Relaxed structures from a DFT study of As on Al's site at the I2 stacking fault on (0001) in AlN (P63mc)

They can include metastable forms and reference structures, such as a clean host or a free molecule. Learned potentials proposed many of the starting structures, and made any amorphous part.

A guest at one site (Al119AsN120), relaxed in r2SCAN:
240
Lattice="9.3213 -5.3817 0 0 10.7633 0 -1.5536 -0.8969 24.9637" pbc="T T T"
Al 3.077 -0.054 0.017
Al 1.491 2.692 0.017
N 4.647 -2.697 1.872
N 7.752 -2.695 1.877
N -0.014 -0.007 1.876
N 3.092 -0.023 1.897
N 6.2 -0.005 1.867
N 1.526 2.69 1.897
N 4.645 2.683 1.866
N 7.755 2.683 1.864
N -0.012 5.374 1.872
N 3.095 5.373 1.867
N 6.201 5.375 1.864
N 1.542 8.062 1.877
Al 6.2 -3.596 2.465
Al 1.534 -0.911 2.481
Al 4.654 -0.907 2.477
Al 7.754 -0.901 2.468
Al -0.022 1.785 2.481
Al 3.09 1.784 2.464
Al 6.202 1.788 2.464
Al 1.541 4.485 2.477
Al 4.649 4.478 2.464
Al 7.752 4.476 2.464
Al -0.015 7.168 2.465
Al 3.097 7.167 2.468
N 6.204 -3.594 4.361
N 1.54 -0.904 4.37
N 4.654 -0.903 4.368
N 7.758 -0.901 4.362
N -0.013 1.787 4.37
N 3.097 1.789 4.36
N 6.204 1.789 4.358
N 1.544 4.483 4.368
N 4.651 4.479 4.358
N 7.756 4.479 4.359
N -0.011 7.17 4.361
N 3.098 7.17 4.362
Al 4.652 -2.697 4.959
Al 7.756 -2.695 4.959
Al -0.013 -0.007 4.962
Al 3.098 -0.005 4.957
Al 6.206 -0.003 4.959
Al 1.544 2.686 4.957
Al 4.651 2.686 4.955
Al 7.757 2.686 4.956
Al -0.01 5.378 4.959
Al 3.1 5.377 4.959
Al 6.204 5.376 4.956
Al 1.543 8.065 4.959
N 4.655 2.688 6.849
N 4.655 -2.694 6.852
N 7.761 -2.693 6.852
N -0.007 -0.004 6.854
N 3.101 -0.003 6.851
N 6.209 -0.002 6.852
N 1.548 2.688 6.851
N 7.762 2.688 6.85
N -0.006 5.379 6.852
N 3.102 5.379 6.852
N 6.208 5.378 6.85
N 1.547 8.068 6.852
Al 6.208 -3.591 7.447
Al 1.548 -0.9 7.446
Al 4.655 -0.899 7.446
Al 7.762 -0.899 7.448
Al -0.006 1.791 7.446
Al 3.101 1.791 7.446
Al 6.209 1.792 7.447
Al 1.548 4.482 7.446
Al 4.656 4.482 7.447
Al 7.761 4.482 7.448
Al -0.006 7.173 7.447
Al 3.102 7.172 7.448
N 6.212 -3.588 9.34
N 1.552 -0.897 9.34
N 4.659 -0.897 9.34
N 7.766 -0.898 9.341
N -0.002 1.793 9.34
N 3.105 1.793 9.34
N 6.213 1.794 9.34
N 1.552 4.484 9.34
N 4.659 4.484 9.34
N 7.766 4.484 9.341
N -0.002 7.175 9.34
N 3.105 7.175 9.341
Al 4.659 -2.69 9.935
Al 7.766 -2.692 9.936
Al -0.001 0 9.937
Al 3.105 0 9.936
Al 6.213 0 9.935
Al 1.552 2.69 9.936
Al 4.659 2.69 9.935
Al 7.767 2.69 9.936
Al -0.001 5.381 9.935
Al 3.106 5.381 9.935
Al 6.213 5.382 9.936
Al 1.552 8.072 9.936
N 4.662 -2.687 11.841
N 7.77 -2.69 11.841
N 0.002 0.002 11.844
N 3.109 0.002 11.842
N 6.217 0.002 11.841
N 1.556 2.692 11.842
N 4.663 2.693 11.841
N 7.772 2.692 11.842
N 0.004 5.382 11.841
N 3.11 5.384 11.841
N 6.217 5.385 11.842
N 1.555 8.075 11.841
Al 3.108 -1.791 12.449
Al 6.218 -1.792 12.448
Al 4.664 0.899 12.449
Al 7.773 0.898 12.448
Al 0.002 3.588 12.449
Al 3.11 3.59 12.449
Al 6.219 3.591 12.446
Al 1.557 6.281 12.448
Al 4.664 6.283 12.448
Al 7.771 -4.482 12.452
Al 1.556 0.899 12.451
Al 0.003 8.972 12.452
N 6.224 3.594 14.348
N 7.776 -4.48 14.359
N 3.11 -1.79 14.355
N 6.223 -1.791 14.352
N 1.56 0.901 14.358
N 4.668 0.901 14.355
N 7.778 0.9 14.352
N 0.005 3.589 14.355
N 3.114 3.593 14.355
N 1.56 6.285 14.352
N 4.668 6.287 14.352
N 0.008 8.975 14.359
Al 6.222 -3.583 14.963
Al 1.561 -0.891 14.968
Al 4.668 -0.897 14.955
Al 7.774 -0.893 14.962
Al 0.009 1.797 14.968
Al 3.114 1.799 14.961
Al 6.226 1.801 14.954
Al 1.557 4.492 14.955
Al 4.672 4.492 14.954
Al 7.774 4.489 14.964
Al 0.008 7.18 14.963
Al 3.114 7.18 14.962
N 4.671 -0.903 16.843
N 6.234 1.804 16.841
N 1.554 4.497 16.843
N 4.679 4.497 16.841
N 6.227 -3.581 16.857
N 1.564 -0.886 16.868
N 7.777 -0.892 16.857
N 0.014 1.798 16.868
N 3.121 1.803 16.854
N 7.776 4.49 16.858
N 0.011 7.184 16.856
N 3.116 7.181 16.857
Al 4.687 0.895 17.422
Al 3.118 3.613 17.422
Al 7.775 -4.482 17.453
Al 3.119 -1.789 17.452
Al 6.224 -1.789 17.453
Al 1.574 0.909 17.466
Al 7.779 0.904 17.452
Al 0.01 3.596 17.452
Al 6.221 3.592 17.453
Al 1.563 6.286 17.453
Al 4.672 6.285 17.452
Al 0.006 8.975 17.453
N 4.713 0.879 19.289
N 7.787 0.901 19.344
N 3.117 3.643 19.289
N 4.674 6.294 19.344
N 7.777 -4.483 19.351
N 3.115 -1.785 19.353
N 6.228 -1.789 19.35
N 1.591 0.919 19.382
N 0.012 3.591 19.353
N 6.221 3.592 19.351
N 1.564 6.289 19.35
N 0.005 8.977 19.35
Al 6.222 -3.578 19.946
Al 1.56 -0.892 19.926
Al 4.673 -0.882 19.934
Al 7.779 -0.889 19.943
Al 0.008 1.797 19.926
Al 3.206 1.852 19.887
Al 1.572 4.489 19.934
Al 7.77 4.487 19.949
Al 0.012 7.178 19.946
Al 3.119 7.182 19.943
Al 6.228 1.796 19.953
Al 4.669 4.496 19.953
N 3.56 2.056 21.638
N 6.21 -3.554 21.846
N 1.501 -0.974 21.847
N 4.66 -0.876 21.841
N 7.784 -0.902 21.845
N -0.092 1.787 21.847
N 6.33 1.792 21.848
N 1.571 4.474 21.841
N 7.767 4.485 21.85
N 4.716 4.587 21.848
N 0.026 7.156 21.846
N 3.11 7.193 21.845
Al 3.12 -1.792 22.448
Al 6.219 -1.775 22.439
Al 4.746 0.94 22.408
Al 7.814 0.881 22.449
Al 0.008 3.599 22.448
Al 3.187 3.642 22.409
Al 6.208 3.584 22.426
Al 1.572 6.274 22.439
Al 4.67 6.328 22.449
Al 7.706 -4.503 22.46
As 1.57 0.906 22.46
Al -0.047 8.925 22.46
N 3.088 -1.792 24.343
N 6.202 -1.793 24.341
N 4.646 0.895 24.323
N 7.766 0.882 24.349
N -0.009 3.571 24.343
N 3.098 3.576 24.323
N 6.201 3.58 24.334
N 1.548 6.269 24.341
N 4.646 6.286 24.349
N 7.736 -4.493 24.352
N -0.024 8.947 24.352
N 1.478 0.854 24.461
Al 6.19 -3.585 24.947
Al 4.647 -0.893 24.931
Al 7.757 -0.904 24.941
Al 3.103 1.792 24.937
Al 6.205 1.787 24.927
Al 1.55 4.472 24.931
Al 4.65 4.481 24.927
Al 7.746 4.473 24.945
Al -0.01 7.154 24.947
Al 3.095 7.171 24.941

A guest at one site (Al119AsN120), relaxed in r2SCAN:
240
Lattice="9.3213 -5.3817 0 0 10.7633 0 -1.5536 -0.8969 24.9637" pbc="T T T"
Al 3.139 -0.057 0.018
Al 4.724 2.69 0.018
N 4.673 -2.704 1.879
N 7.782 -2.701 1.866
N 0.015 -0.008 1.869
N 3.123 -0.025 1.899
N 6.229 -0.01 1.878
N 1.57 2.68 1.867
N 4.689 2.687 1.899
N 7.784 2.684 1.879
N 0.015 5.372 1.866
N 3.12 5.37 1.869
N 6.227 5.371 1.874
N 1.568 8.064 1.874
Al 6.23 -3.598 2.467
Al 1.561 -0.91 2.479
Al 4.681 -0.914 2.482
Al 7.785 -0.908 2.466
Al 0.013 1.785 2.465
Al 3.126 1.782 2.466
Al 6.238 1.782 2.482
Al 1.567 4.475 2.465
Al 4.675 4.482 2.479
Al 7.782 4.478 2.47
Al 0.015 7.165 2.467
Al 3.119 7.164 2.47
N 6.227 -3.596 4.362
N 1.561 -0.906 4.369
N 4.675 -0.907 4.372
N 7.78 -0.906 4.361
N 0.011 1.786 4.36
N 3.118 1.786 4.361
N 6.229 1.784 4.372
N 1.565 4.476 4.36
N 4.671 4.48 4.369
N 7.779 4.478 4.364
N 0.012 7.166 4.362
N 3.117 7.167 4.364
Al 4.672 -2.701 4.961
Al 7.779 -2.699 4.958
Al 0.01 -0.006 4.961
Al 3.118 -0.008 4.959
Al 6.228 -0.01 4.964
Al 1.565 2.683 4.957
Al 4.671 2.683 4.959
Al 7.781 2.684 4.961
Al 0.011 5.373 4.958
Al 3.116 5.374 4.961
Al 6.226 5.375 4.961
Al 1.564 8.064 4.961
N 4.668 -2.698 6.854
N 7.775 -2.697 6.852
N 0.007 -0.005 6.854
N 3.114 -0.006 6.853
N 6.223 -0.006 6.856
N 1.561 2.685 6.851
N 4.668 2.685 6.853
N 7.776 2.686 6.854
N 0.007 5.376 6.852
N 3.113 5.376 6.854
N 6.222 5.376 6.854
N 1.561 8.066 6.854
Al 6.221 -3.593 7.449
Al 1.56 -0.902 7.448
Al 4.667 -0.903 7.448
Al 7.775 -0.903 7.449
Al 0.007 1.789 7.449
Al 3.114 1.788 7.448
Al 6.222 1.789 7.448
Al 1.56 4.478 7.449
Al 4.667 4.479 7.448
Al 7.775 4.48 7.45
Al 0.007 7.17 7.449
Al 3.114 7.169 7.449
N 6.217 -3.591 9.343
N 1.557 -0.9 9.342
N 4.663 -0.9 9.342
N 7.771 -0.9 9.342
N 0.003 1.791 9.342
N 3.11 1.79 9.342
N 6.218 1.791 9.342
N 1.556 4.48 9.342
N 4.664 4.481 9.342
N 7.771 4.482 9.343
N 0.003 7.172 9.343
N 3.11 7.171 9.342
Al 4.663 -2.694 9.937
Al 7.771 -2.694 9.938
Al 0.003 -0.003 9.938
Al 3.11 -0.003 9.939
Al 6.217 -0.002 9.937
Al 1.556 2.687 9.939
Al 4.663 2.687 9.937
Al 7.771 2.688 9.937
Al 0.003 5.378 9.938
Al 3.109 5.378 9.937
Al 6.217 5.379 9.937
Al 1.557 8.07 9.938
N 4.658 -2.692 11.843
N 7.766 -2.692 11.843
N -0.001 0 11.845
N 3.106 -0.001 11.846
N 6.212 0.001 11.843
N 1.552 2.689 11.845
N 4.66 2.689 11.843
N 7.768 2.692 11.843
N -0.002 5.381 11.843
N 3.105 5.379 11.843
N 6.213 5.381 11.843
N 1.553 8.072 11.843
Al 6.211 -1.794 12.448
Al 7.766 0.898 12.45
Al 6.212 3.587 12.45
Al 1.552 6.279 12.45
Al 4.657 6.277 12.45
Al 7.766 -4.485 12.451
Al 3.105 -1.794 12.454
Al 1.552 0.896 12.454
Al 4.659 0.897 12.453
Al -0.002 3.587 12.451
Al 3.106 3.585 12.451
Al 0 8.969 12.451
N 6.206 -1.791 14.35
N 7.761 -4.484 14.357
N 3.101 -1.791 14.361
N 1.548 0.898 14.36
N 4.654 0.899 14.361
N 7.762 0.902 14.354
N -0.005 3.59 14.357
N 3.104 3.586 14.357
N 6.207 3.588 14.354
N 1.548 6.282 14.354
N 4.652 6.279 14.354
N -0.002 8.971 14.357
Al 6.204 -3.584 14.956
Al 1.548 -0.893 14.971
Al 4.655 -0.896 14.966
Al 7.757 -0.892 14.956
Al -0.006 1.796 14.963
Al 3.1 1.795 14.971
Al 6.208 1.796 14.965
Al 1.552 4.489 14.957
Al 4.655 4.486 14.964
Al 7.762 4.482 14.957
Al -0.005 7.177 14.964
Al 3.1 7.177 14.965
N 6.196 -3.58 16.843
N 7.751 -0.887 16.843
N 1.555 4.494 16.845
N 7.759 4.476 16.845
N 1.545 -0.889 16.871
N 4.654 -0.894 16.86
N -0.013 1.8 16.857
N 3.094 1.795 16.871
N 6.203 1.798 16.858
N 4.653 4.487 16.859
N -0.007 7.179 16.859
N 3.097 7.181 16.858
Al 7.743 -4.49 17.424
Al -0.01 3.61 17.424
Al 3.102 -1.791 17.455
Al 6.209 -1.792 17.455
Al 1.534 0.906 17.469
Al 4.654 0.897 17.455
Al 7.758 0.901 17.454
Al 3.098 3.594 17.454
Al 6.205 3.59 17.455
Al 1.546 6.283 17.455
Al 4.651 6.283 17.454
Al -0.011 8.972 17.454
N 7.717 -4.506 19.291
N 7.756 0.91 19.346
N -0.009 3.64 19.291
N 4.642 6.28 19.346
N 3.103 -1.789 19.352
N 6.209 -1.793 19.353
N 1.518 0.916 19.385
N 4.653 0.895 19.352
N 3.097 3.588 19.355
N 6.202 3.59 19.352
N 1.544 6.286 19.352
N -0.007 8.976 19.355
Al 1.549 -0.895 19.928
Al -0.098 1.849 19.89
Al 3.101 1.795 19.928
Al 6.208 1.801 19.948
Al 1.536 4.486 19.936
Al 4.651 4.49 19.945
Al 7.756 4.497 19.936
Al -0.011 7.179 19.945
Al 3.097 7.175 19.948
Al 6.202 -3.589 19.955
Al 4.659 -0.898 19.951
Al 7.761 -0.888 19.955
N -0.452 2.053 21.641
N 6.1 -3.593 21.85
N 1.607 -0.978 21.849
N 7.713 -0.798 21.85
N 3.202 1.785 21.849
N 6.22 1.824 21.848
N 1.537 4.472 21.843
N 4.646 4.477 21.847
N 7.77 4.503 21.843
N -0.002 7.19 21.847
N 3.082 7.153 21.848
N 4.662 -0.9 21.852
Al 7.683 -4.445 22.411
Al 6.222 -1.8 22.428
Al -0.078 3.639 22.411
Al 3.1 3.596 22.45
Al 6.211 3.604 22.441
Al 1.536 6.271 22.441
Al -0.012 8.969 22.45
Al 3.155 -1.841 22.461
As 1.539 0.903 22.46
Al 4.724 0.876 22.461
Al 7.76 0.943 22.451
Al 4.615 6.26 22.451
N 7.784 -4.489 24.325
N 6.229 -1.804 24.336
N 0.011 3.574 24.325
N 3.117 3.569 24.345
N 6.227 3.586 24.343
N 1.56 6.266 24.343
N 0.02 8.968 24.345
N 3.132 -1.819 24.354
N 4.694 0.885 24.354
N 7.783 0.901 24.351
N 4.663 6.26 24.351
N 1.63 0.851 24.462
Al 6.224 -3.597 24.929
Al -1.539 -0.896 24.933
Al 4.683 -0.912 24.947
Al 0.004 1.79 24.938
Al 6.239 1.794 24.949
Al -1.542 4.478 24.929
Al 1.559 4.47 24.933
Al 4.672 4.474 24.943
Al 0.013 7.168 24.943
Al 3.118 7.151 24.949

A guest at one site (Al119AsN120), relaxed in r2SCAN:
240
Lattice="9.3213 -5.3817 0 0 10.7633 0 -1.5536 -0.8969 24.9637" pbc="T T T"
Al 3.108 -0.03 0.111
Al 1.529 2.705 0.111
Al 4.687 2.705 0.111
N 3.108 1.793 0.151
N 4.668 -2.707 1.868
N 7.752 -2.69 1.868
N 0.005 0.002 1.879
N 6.211 0.002 1.879
N 7.785 2.692 1.868
N -0.009 5.395 1.868
N 3.108 5.377 1.879
N 6.225 5.395 1.868
N 1.547 8.057 1.868
N 3.108 -0.122 1.988
N 1.449 2.751 1.988
N 4.766 2.751 1.988
Al 3.108 1.793 2.262
Al 6.215 -3.588 2.476
Al 1.538 -0.926 2.516
Al 4.678 -0.926 2.516
Al 7.77 -0.898 2.473
Al -0.032 1.794 2.516
Al 6.248 1.794 2.516
Al 1.537 4.513 2.516
Al 4.678 4.513 2.516
Al 7.767 4.484 2.473
Al 0.001 7.175 2.476
Al 3.108 7.176 2.473
N 3.108 1.793 4.301
N 6.215 -3.588 4.372
N 1.534 -0.91 4.398
N 4.682 -0.91 4.398
N 7.775 -0.901 4.369
N -0.02 1.782 4.398
N 6.236 1.782 4.398
N 1.554 4.508 4.398
N 4.662 4.508 4.398
N 7.763 4.481 4.369
N 0.001 7.175 4.372
N 3.108 7.182 4.369
Al 3.108 0.017 4.92
Al 1.569 2.682 4.92
Al 4.647 2.682 4.92
Al 4.663 -2.696 4.976
Al 7.764 -2.69 4.976
Al -0.009 -0.006 4.98
Al 6.225 -0.006 4.98
Al 7.773 2.692 4.976
Al -0.003 5.385 4.976
Al 3.108 5.392 4.98
Al 6.218 5.385 4.976
Al 1.553 8.067 4.976
N 3.108 0.001 6.837
N 1.556 2.689 6.837
N 4.66 2.689 6.837
N 4.661 -2.697 6.868
N 7.764 -2.688 6.868
N -0.003 -0.003 6.87
N 6.219 -0.003 6.87
N 7.773 2.694 6.868
N -0.004 5.383 6.868
N 3.108 5.386 6.87
N 6.22 5.383 6.868
N 1.555 8.067 6.868
Al 1.559 -0.895 7.439
Al 4.656 -0.895 7.439
Al 0.006 1.796 7.439
Al 3.108 1.793 7.427
Al 6.21 1.797 7.438
Al 1.554 4.478 7.439
Al 4.662 4.478 7.438
Al 6.215 -3.588 7.457
Al 7.768 -0.897 7.458
Al 7.769 4.485 7.459
Al 0.001 7.175 7.457
Al 3.108 7.174 7.458
N 6.215 -3.588 9.35
N 1.556 -0.897 9.339
N 4.659 -0.897 9.339
N 0.002 1.795 9.339
N 3.108 1.793 9.332
N 6.214 1.795 9.339
N 1.554 4.482 9.339
N 4.662 4.482 9.339
N 0.001 7.175 9.35
N 7.769 -0.898 9.35
N 7.768 4.484 9.351
N 3.108 7.175 9.35
Al 4.661 -2.689 9.931
Al 7.771 -2.692 9.931
Al 0.003 0.001 9.927
Al 3.108 0.002 9.925
Al 6.213 0.001 9.926
Al 1.556 2.689 9.925
Al 4.66 2.689 9.924
Al 7.766 2.689 9.931
Al 0.003 5.38 9.931
Al 3.108 5.379 9.926
Al 6.213 5.38 9.931
Al 1.555 8.074 9.931
N 4.662 -2.69 11.841
N 7.77 -2.692 11.841
N 0.001 0 11.84
N 3.108 0 11.838
N 6.215 0 11.838
N 1.555 2.69 11.838
N 4.66 2.69 11.836
N 7.767 2.689 11.841
N 0.002 5.381 11.841
N 3.108 5.381 11.838
N 6.213 5.38 11.841
N 1.554 8.074 11.841
Al 7.768 -4.486 12.438
Al 3.108 -1.794 12.438
Al 6.216 -1.794 12.437
Al 1.555 0.897 12.438
Al 4.662 0.897 12.437
Al 7.769 0.895 12.438
Al 0.002 3.587 12.438
Al 3.108 3.588 12.437
Al 6.213 3.586 12.437
Al 1.555 6.279 12.437
Al 4.661 6.279 12.438
Al -0.001 8.968 12.438
N 7.766 -4.486 14.349
N 3.109 -1.795 14.348
N 6.216 -1.795 14.346
N 4.663 0.896 14.347
N 7.769 0.896 14.347
N 0 3.589 14.348
N 3.109 3.589 14.347
N 6.213 3.586 14.346
N 1.555 6.279 14.346
N 4.661 6.278 14.347
N -0.001 8.967 14.349
N 1.554 0.896 14.352
Al 6.212 -3.587 14.947
Al 1.554 -0.902 14.943
Al 4.664 -0.898 14.943
Al 7.767 -0.896 14.947
Al -0.003 1.795 14.943
Al 3.112 1.795 14.942
Al 6.218 1.794 14.947
Al 1.555 4.487 14.943
Al 4.663 4.486 14.947
Al 7.766 4.483 14.944
Al 0 7.172 14.947
Al 3.108 7.173 14.947
N 6.21 -3.586 16.844
N 1.554 -0.905 16.84
N 4.665 -0.9 16.838
N 7.765 -0.895 16.844
N -0.005 1.797 16.84
N 3.114 1.797 16.84
N 6.219 1.795 16.844
N 1.554 4.489 16.838
N 4.665 4.487 16.844
N 7.765 4.482 16.838
N 0 7.17 16.844
N 3.108 7.17 16.844
Al 7.76 -4.489 17.421
Al 3.116 -1.8 17.421
Al 6.216 -1.795 17.437
Al 1.554 0.896 17.397
Al 4.67 0.892 17.421
Al 7.769 0.896 17.44
Al 0 3.597 17.421
Al 3.109 3.597 17.421
Al 6.214 3.587 17.437
Al 1.554 6.279 17.437
Al 4.661 6.278 17.44
Al -0.007 8.963 17.421
N 7.76 -4.492 19.317
N 3.118 -1.799 19.317
N 6.217 -1.796 19.338
N 1.554 0.896 19.287
N 4.67 0.89 19.317
N 7.769 0.896 19.341
N 0.002 3.598 19.317
N 3.107 3.598 19.317
N 6.213 3.586 19.338
N 1.554 6.28 19.338
N 4.661 6.278 19.341
N -0.009 8.965 19.317
Al 1.554 -0.901 19.842
Al -0.003 1.795 19.842
Al 3.111 1.795 19.843
Al 6.216 -3.589 19.931
Al 4.663 -0.898 19.926
Al 7.77 -0.899 19.931
Al 6.213 1.793 19.931
Al 1.554 4.486 19.926
Al 4.66 4.483 19.931
Al 7.767 4.483 19.926
Al 0.001 7.177 19.931
Al 3.108 7.177 19.931
N 1.554 -0.905 21.733
N -0.005 1.797 21.733
N 3.114 1.797 21.733
N 6.222 -3.588 21.832
N 4.656 -0.895 21.83
N 7.772 -0.903 21.832
N 6.208 1.793 21.832
N 1.554 4.478 21.83
N 4.658 4.478 21.832
N 7.774 4.487 21.83
N 0.004 7.181 21.832
N 3.104 7.181 21.832
Al 7.761 -4.491 22.442
Al 3.117 -1.798 22.442
Al 6.213 -1.794 22.441
Al 4.669 0.89 22.442
Al 7.769 0.896 22.435
Al 0.002 3.597 22.442
Al 3.106 3.597 22.442
Al 6.217 3.588 22.441
Al 1.554 6.276 22.441
Al 4.661 6.278 22.435
Al -0.008 8.965 22.442
As 1.554 0.896 22.465
N 7.786 -4.474 24.331
N 3.09 -1.785 24.331
N 6.206 -1.789 24.334
N 4.644 0.907 24.331
N 7.769 0.896 24.325
N 0 3.566 24.331
N 3.108 3.566 24.331
N 6.224 3.593 24.334
N 1.554 6.267 24.334
N 4.661 6.278 24.325
N 0.019 8.979 24.331
Al 6.214 -3.587 24.941
Al 7.767 -0.898 24.941
Al 6.216 1.795 24.941
Al 4.663 4.484 24.941
Al 0.002 7.174 24.941
Al 3.107 7.174 24.941
Al -1.539 -0.889 24.95
Al 4.647 -0.889 24.95
Al 1.554 4.468 24.95

A guest at one site (Al119AsN120), relaxed in r2SCAN:
240
Lattice="9.3213 -5.3817 0 0 10.7633 0 -1.5536 -0.8969 24.9637" pbc="T T T"
N 4.676 -2.691 1.871
N 7.79 -2.691 1.873
N 3.142 0.01 1.882
N 6.232 -0.006 1.878
N 1.581 2.714 1.882
N 4.677 2.699 1.864
N 7.78 2.703 1.853
N 0.009 5.393 1.871
N 3.112 5.398 1.878
N 6.232 5.384 1.853
N 1.565 8.09 1.873
N 0.079 0.044 1.989
Al 6.23 -3.59 2.461
Al 1.619 -0.898 2.51
Al 4.688 -0.899 2.477
Al 7.783 -0.891 2.471
Al 0.033 1.849 2.51
Al 3.132 1.807 2.474
Al 6.228 1.798 2.457
Al 1.566 4.507 2.477
Al 4.673 4.492 2.457
Al 7.774 4.487 2.466
Al 0.007 7.189 2.461
Al 3.121 7.184 2.471
N 6.231 -3.582 4.36
N 1.584 -0.895 4.39
N 4.679 -0.892 4.37
N 7.784 -0.89 4.366
N 0.018 1.817 4.39
N 3.124 1.802 4.37
N 6.231 1.801 4.357
N 1.568 4.496 4.37
N 4.677 4.493 4.357
N 7.786 4.494 4.358
N 0.015 7.185 4.36
N 3.122 7.184 4.366
Al 4.677 -2.686 4.961
Al 7.778 -2.68 4.97
Al 0.02 0.01 4.957
Al 3.133 0.01 4.974
Al 6.232 0.009 4.959
Al 1.576 2.706 4.974
Al 4.68 2.7 4.957
Al 7.783 2.698 4.957
Al 0.014 5.392 4.961
Al 3.125 5.39 4.959
Al 6.229 5.389 4.957
Al 1.569 8.073 4.97
N 4.674 -2.686 6.856
N 7.778 -2.684 6.861
N 0.013 0.006 6.853
N 3.124 0.008 6.863
N 6.228 0.007 6.854
N 1.57 2.699 6.863
N 4.675 2.698 6.852
N 7.781 2.697 6.851
N 0.012 5.388 6.856
N 3.121 5.388 6.854
N 6.228 5.387 6.851
N 1.566 8.075 6.861
Al 1.566 -0.891 7.45
Al 0.013 1.8 7.45
Al 6.227 1.801 7.45
Al 4.674 4.491 7.45
Al 7.781 4.491 7.449
Al 6.226 -3.584 7.453
Al 4.676 -0.892 7.453
Al 7.78 -0.89 7.452
Al 3.123 1.802 7.455
Al 1.567 4.493 7.453
Al 0.011 7.181 7.453
Al 3.121 7.18 7.452
N 6.223 -3.585 9.346
N 1.563 -0.893 9.344
N 4.671 -0.894 9.346
N 7.777 -0.893 9.346
N 0.009 1.798 9.344
N 3.118 1.799 9.347
N 6.224 1.798 9.344
N 1.563 4.49 9.346
N 4.67 4.489 9.344
N 7.777 4.488 9.343
N 0.008 7.18 9.346
N 3.117 7.179 9.346
Al 4.669 -2.688 9.941
Al 7.776 -2.688 9.94
Al 0.009 0.004 9.939
Al 3.116 0.003 9.94
Al 6.223 0.004 9.941
Al 1.562 2.695 9.94
Al 4.67 2.695 9.941
Al 7.776 2.695 9.941
Al 0.008 5.386 9.941
Al 3.116 5.385 9.941
Al 6.223 5.385 9.941
Al 1.562 8.076 9.94
N 4.665 -2.689 11.847
N 7.773 -2.69 11.846
N 0.004 0.001 11.845
N 3.112 0.001 11.846
N 6.219 0.002 11.847
N 1.558 2.692 11.846
N 4.666 2.693 11.847
N 7.772 2.692 11.847
N 0.005 5.383 11.847
N 3.112 5.383 11.847
N 6.219 5.383 11.847
N 1.558 8.074 11.846
Al 7.772 -4.484 12.454
Al 3.111 -1.793 12.453
Al 6.219 -1.793 12.453
Al 1.557 0.898 12.453
Al 4.665 0.898 12.453
Al 7.772 0.898 12.455
Al 0.004 3.588 12.453
Al 3.111 3.589 12.453
Al 6.219 3.589 12.455
Al 1.558 6.28 12.453
Al 4.665 6.28 12.455
Al 0.004 8.971 12.454
N 7.769 -4.486 14.359
N 3.106 -1.795 14.358
N 6.215 -1.796 14.358
N 1.553 0.895 14.358
N 4.661 0.895 14.358
N 7.769 0.896 14.36
N 0 3.585 14.358
N 3.107 3.587 14.358
N 6.215 3.587 14.361
N 1.554 6.278 14.358
N 4.662 6.278 14.36
N 0 8.969 14.359
Al 6.216 -3.589 14.966
Al 1.553 -0.898 14.968
Al 4.661 -0.9 14.964
Al 7.768 -0.9 14.964
Al 0 1.792 14.968
Al 3.106 1.792 14.962
Al 6.214 1.792 14.966
Al 1.552 4.484 14.964
Al 4.66 4.483 14.966
Al 7.768 4.484 14.968
Al 0.001 7.176 14.966
Al 3.106 7.175 14.964
N 6.215 -3.591 16.859
N 1.549 -0.9 16.863
N 4.657 -0.904 16.856
N 7.764 -0.903 16.856
N -0.004 1.789 16.863
N 3.101 1.789 16.852
N 6.211 1.789 16.859
N 1.547 4.483 16.856
N 4.656 4.482 16.859
N 7.765 4.482 16.862
N -0.001 7.175 16.859
N 3.102 7.173 16.856
Al 4.653 0.89 17.446
Al 7.768 0.891 17.447
Al 3.099 3.582 17.446
Al 4.657 6.28 17.447
Al 7.764 -4.49 17.461
Al 3.103 -1.798 17.455
Al 6.211 -1.797 17.455
Al 1.551 0.894 17.456
Al -0.005 3.584 17.455
Al 6.21 3.584 17.453
Al 1.55 6.276 17.455
Al -0.005 8.967 17.461
N 3.098 -1.799 19.349
N 6.209 -1.799 19.35
N 4.646 0.885 19.334
N 7.771 0.885 19.336
N -0.008 3.58 19.349
N 3.091 3.578 19.334
N 6.203 3.58 19.347
N 1.548 6.274 19.35
N 4.654 6.285 19.336
N 7.761 -4.495 19.362
N 1.548 0.893 19.351
N -0.011 8.967 19.362
Al 6.205 -3.592 19.945
Al 1.549 -0.899 19.946
Al 4.653 -0.903 19.945
Al 7.762 -0.903 19.946
Al -0.003 1.789 19.946
Al 3.104 1.791 19.946
Al 6.207 1.77 19.915
Al 1.546 4.478 19.945
Al 4.637 4.488 19.915
Al -0.007 7.168 19.945
Al 3.1 7.171 19.946
Al 7.751 4.473 19.96
N 6.209 -3.596 21.847
N 1.548 -0.897 21.844
N 4.651 -0.912 21.837
N 7.76 -0.906 21.844
N 6.207 1.74 21.782
N -0.002 1.787 21.844
N 3.104 1.791 21.844
N 1.537 4.481 21.837
N 4.612 4.504 21.782
N -0.008 7.173 21.847
N 3.097 7.172 21.844
N 7.734 4.464 21.876
Al 7.765 -4.489 22.42
Al 3.103 -1.803 22.44
Al 6.205 -1.799 22.436
Al 1.554 0.896 22.442
Al 4.656 0.887 22.446
Al 7.752 0.894 22.428
Al 6.118 3.531 22.381
Al -0.008 3.586 22.44
Al 3.097 3.587 22.446
Al 1.546 6.271 22.436
Al 4.651 6.265 22.428
Al -0.004 8.967 22.42
N 5.764 3.327 24.132
N 0.098 -1.787 24.34
N 3.115 -1.826 24.339
N 6.214 -1.81 24.338
N 4.608 0.796 24.341
N 1.557 0.898 24.343
N 7.753 0.908 24.335
N -1.498 0.976 24.341
N -0.023 3.608 24.339
N 2.995 3.591 24.341
N 1.541 6.285 24.338
N 4.664 6.258 24.335
Al 6.204 -3.589 24.941
Al 4.655 -0.945 24.943
Al 7.753 -0.891 24.932
Al 6.138 1.741 24.902
Al 3.117 1.798 24.919
Al 4.578 4.443 24.902
Al 1.51 4.502 24.943
Al -0.005 7.165 24.941
Al 3.106 7.157 24.932
Al 1.619 -0.878 24.953
Al 0.05 1.839 24.953
As 7.756 4.476 24.952
